Relaxed structures from a DFT study of one In atom on free-standing monolayer 1H-MoSe2 with a vacancy of one Mo and all its six Se neighbours

They can include metastable forms and reference structures, such as a clean host or a free molecule. Learned potentials proposed many of the starting structures, and made any amorphous part.

A slab (InMo26Se48, net moment 1 μB), relaxed in r2SCAN+rVV10:
75
Lattice="14.8664 8.5831 0 -14.8664 8.5831 0 0 0 17" pbc="T T F"
Se -4.888 4.69 6.315
Se -1.604 4.743 6.25
Se 1.599 4.746 6.255
Se 4.88 4.712 6.304
Se 8.197 4.743 6.303
Se -8.229 4.753 6.298
Se -9.984 7.617 6.261
Se -6.617 7.615 6.302
Se -3.294 7.646 6.302
Se 6.606 7.619 6.306
Se 9.964 7.573 6.267
Se -0.007 7.689 6.292
Se 3.28 7.653 6.299
Se -8.364 10.471 6.308
Se -4.979 10.51 6.307
Se 4.965 10.512 6.302
Se 8.362 10.466 6.315
Se -1.636 10.606 6.311
Se 1.605 10.608 6.317
Se -3.332 13.437 6.267
Se 3.282 13.428 6.263
Se 2.963 1.737 6.37
Se 11.914 10.268 6.377
Se -0.027 13.777 6.378
Mo 4.805 2.796 7.944
Mo -1.341 2.965 7.934
Mo 1.333 2.968 7.936
Mo -9.912 5.728 7.946
Mo -3.263 5.707 7.946
Mo -0.003 5.747 7.941
Mo 3.256 5.716 7.945
Mo -11.651 8.306 7.945
Mo -8.308 8.559 7.949
Mo 1.635 8.649 7.949
Mo 3.301 11.505 7.949
Mo 1.855 14.537 7.943
Mo -6.569 5.691 7.95
Mo 6.547 5.692 7.955
Mo 9.86 5.699 7.968
Mo 11.64 8.214 7.963
Mo -4.965 8.587 7.952
Mo 4.947 8.595 7.952
Mo 8.292 8.561 7.957
Mo -1.65 8.65 7.951
Mo -6.676 11.424 7.956
Mo 6.656 11.43 7.952
Mo 10.061 11.352 7.957
Mo -3.316 11.494 7.958
Mo -0.027 11.633 7.958
Mo -1.947 14.576 7.965
Se -2.927 1.695 9.542
Se 2.951 1.732 9.515
Se -0.009 13.783 9.546
Se -4.886 4.698 9.589
Se -1.593 4.737 9.63
Se 1.588 4.736 9.629
Se 4.871 4.707 9.594
Se 8.186 4.737 9.617
Se -8.233 4.757 9.6
Se -9.988 7.614 9.631
Se -6.62 7.614 9.599
Se -3.292 7.639 9.597
Se 3.277 7.647 9.599
Se 6.597 7.62 9.603
Se 9.94 7.582 9.649
Se -0.005 7.68 9.6
Se -8.373 10.468 9.592
Se -4.982 10.502 9.603
Se 4.961 10.515 9.599
Se 8.354 10.473 9.595
Se -1.635 10.593 9.599
Se 1.612 10.602 9.588
Se 3.283 13.434 9.628
Se -3.339 13.413 9.65
In 13.126 7.599 10.75

A slab (InMo26Se48, net moment 1 μB), relaxed in r2SCAN+rVV10:
75
Lattice="14.8664 8.5831 0 -14.8664 8.5831 0 0 0 17" pbc="T T F"
Se -0.003 7.603 6.85
Se -3.058 1.765 6.864
Se 3.084 1.784 6.86
Se -1.606 4.624 6.856
Se 1.601 4.626 6.855
Se -4.929 4.72 6.858
Se 4.927 4.725 6.855
Se -8.287 4.784 6.85
Se 8.281 4.784 6.85
Se -6.638 7.632 6.855
Se -3.295 7.603 6.854
Se 3.291 7.604 6.855
Se 6.634 7.634 6.854
Se -10.066 7.664 6.858
Se 10.059 7.661 6.857
Se -8.312 10.491 6.856
Se -4.94 10.514 6.855
Se -1.629 10.537 6.856
Se 1.625 10.536 6.856
Se 4.937 10.515 6.855
Se 8.314 10.492 6.858
Se -3.206 13.467 6.855
Se 3.196 13.468 6.859
Se -0.004 13.603 6.861
Mo -1.408 2.734 8.5
Mo 1.425 2.735 8.499
Mo -4.856 2.803 8.5
Mo 4.863 2.81 8.5
Mo -6.611 5.708 8.5
Mo -3.274 5.664 8.5
Mo -0.003 5.661 8.5
Mo 3.272 5.665 8.5
Mo 6.607 5.71 8.5
Mo -9.97 5.756 8.5
Mo 9.962 5.754 8.5
Mo 11.794 8.435 8.5
Mo -11.794 8.461 8.5
In -14.856 8.577 8.5
Mo -8.327 8.587 8.5
Mo -4.958 8.583 8.5
Mo -1.642 8.589 8.5
Mo 1.638 8.589 8.5
Mo 4.954 8.584 8.5
Mo 8.324 8.587 8.5
Mo -6.62 11.453 8.5
Mo -3.27 11.5 8.5
Mo -0.002 11.55 8.5
Mo 3.266 11.5 8.5
Mo 6.617 11.453 8.5
Mo -1.657 14.564 8.501
Mo 1.642 14.566 8.501
Se -3.058 1.765 10.136
Se 3.084 1.784 10.139
Se -1.606 4.624 10.143
Se 1.6 4.626 10.145
Se -4.929 4.72 10.142
Se 4.927 4.725 10.144
Se -8.287 4.784 10.15
Se -6.638 7.632 10.145
Se -3.295 7.603 10.146
Se -0.003 7.602 10.15
Se 3.291 7.603 10.145
Se 6.634 7.634 10.146
Se -10.066 7.664 10.142
Se 10.058 7.662 10.144
Se -8.312 10.491 10.144
Se -4.94 10.514 10.145
Se -1.629 10.536 10.145
Se 1.625 10.536 10.144
Se 4.937 10.515 10.145
Se 8.314 10.492 10.142
Se -3.207 13.466 10.146
Se 3.196 13.468 10.142
Se -0.004 13.602 10.14
Se 8.281 4.784 10.15
